Relaxed surfaces of GaCuPt2Fe4 (I4/mmm)

Miller indices refer to the conventional cell with roughly a = 5.2 Å, c = 7.8 Å. A slab's termination, or an adsorbate's site, needn't be the most stable one. Unless it was free, the lattice is the bulk crystal's, which may come from another functional.

A (101) slab (3 Cu, 12 Fe, 3 Ga and 6 Pt atoms, net moment 36.9 μB), relaxed in r2SCAN with the first 8 atoms held:
24
Lattice="5.1874 0 0 -2.5937 4.6863 0 0 0 25.0211" pbc="T T F"
Fe 1.297 0.908 11.43
Fe 3.891 0.908 11.43
Cu 0 3.251 11.43
Pt 2.594 3.251 11.43
Pt 0 1.815 13.591
Ga 2.594 1.815 13.591
Fe -1.297 4.158 13.591
Fe 1.297 4.158 13.591
Cu 2.594 1.463 7.093
Pt 0 1.438 7.159
Fe -1.322 3.737 7.156
Fe 1.322 3.737 7.156
Ga 0 0.009 9.286
Pt 2.594 0.003 9.269
Fe 1.313 2.353 9.253
Fe 3.875 2.353 9.253
Cu 0 0.394 15.727
Pt 2.594 0.368 15.763
Fe -1.282 2.727 15.77
Fe 1.282 2.727 15.77
Fe 1.283 1.29 17.841
Fe 3.904 1.29 17.841
Pt 2.594 3.605 17.854
Ga 0 3.635 18.144

A (100) slab (4 Cu, 16 Fe, 4 Ga and 8 Pt atoms, net moment 49.8 μB), relaxed in r2SCAN:
32
Lattice="5.1874 0 0 0 7.8062 0 0 0 24.5948" pbc="T T F"
Fe 1.255 1.983 7.338
Fe 3.933 1.983 7.338
Ga 0 7.653 8.239
Pt 2.594 0.03 8.423
Cu 0 3.922 8.392
Pt 2.594 3.871 8.481
Fe 1.264 1.942 9.733
Fe 3.923 1.942 9.733
Fe 1.297 5.863 9.66
Fe 3.891 5.863 9.66
Pt 0 0.002 10.969
Pt 0 3.925 11.014
Ga 2.594 3.92 11.037
Cu 2.594 7.805 11.004
Fe 1.295 1.968 12.33
Fe 3.893 1.968 12.33
Fe 1.299 5.871 12.265
Fe 3.888 5.871 12.265
Ga 0 0.017 13.558
Pt 2.594 0.022 13.581
Cu 0 3.902 13.59
Pt 2.594 3.905 13.626
Fe 1.297 1.96 14.935
Fe 3.89 1.96 14.935
Fe 1.33 5.846 14.862
Fe 3.858 5.846 14.862
Pt 0 7.774 16.114
Cu 2.594 0.019 16.203
Pt 0 3.933 16.172
Ga 2.594 3.75 16.356
Fe 1.339 5.886 17.257
Fe 3.848 5.886 17.257

A (110) slab (3 Cu, 12 Fe, 3 Ga and 6 Pt atoms, net moment 37.3 μB), relaxed in r2SCAN with the first 8 atoms held:
24
Lattice="5.3562 0 0 -0.3322 5.3459 0 0 0 23.3902" pbc="T T F"
Ga 0 0 10.778
Fe 2.678 0 10.778
Fe -0.166 2.673 10.778
Cu 2.512 2.673 10.778
Pt 1.256 1.336 12.612
Fe 3.934 1.336 12.612
Fe 1.09 4.009 12.612
Pt 3.768 4.009 12.612
Ga 2.512 2.673 7.039
Cu 0 0 7.174
Fe 2.678 0 7.221
Fe -0.166 2.673 7.221
Fe 3.943 1.328 8.921
Pt 1.279 1.361 8.944
Fe 1.081 4.018 8.921
Pt 3.745 3.985 8.944
Ga 2.512 2.673 14.421
Cu 0 0 14.458
Fe 2.678 0 14.484
Fe -0.166 2.673 14.484
Pt 1.309 1.393 16.209
Pt 3.715 3.953 16.209
Fe 4.001 1.274 16.298
Fe 1.023 4.072 16.298

A (001) slab (3 Cu, 12 Fe, 3 Ga and 6 Pt atoms, net moment 37.2 μB), relaxed in r2SCAN with the first 8 atoms held:
24
Lattice="5.1874 0 0 0 5.1874 0 0 0 23.9777" pbc="T T F"
Cu 0 0 11.013
Pt 2.594 0 11.013
Pt 0 2.594 11.013
Ga 2.594 2.594 11.013
Fe 1.297 1.297 12.965
Fe 3.891 1.297 12.965
Fe 1.297 3.891 12.965
Fe 3.891 3.891 12.965
Ga 0 0 6.937
Cu 2.594 2.594 7.146
Pt 2.594 0 7.209
Pt 0 2.594 7.209
Fe 1.284 1.284 9.051
Fe 3.904 1.284 9.051
Fe 1.284 3.904 9.051
Fe 3.904 3.904 9.051
Ga 0 0 14.938
Pt 2.594 0 14.919
Pt 0 2.594 14.919
Cu 2.594 2.594 14.913
Fe 1.316 1.316 16.857
Fe 3.871 1.316 16.857
Fe 1.316 3.871 16.857
Fe 3.871 3.871 16.857
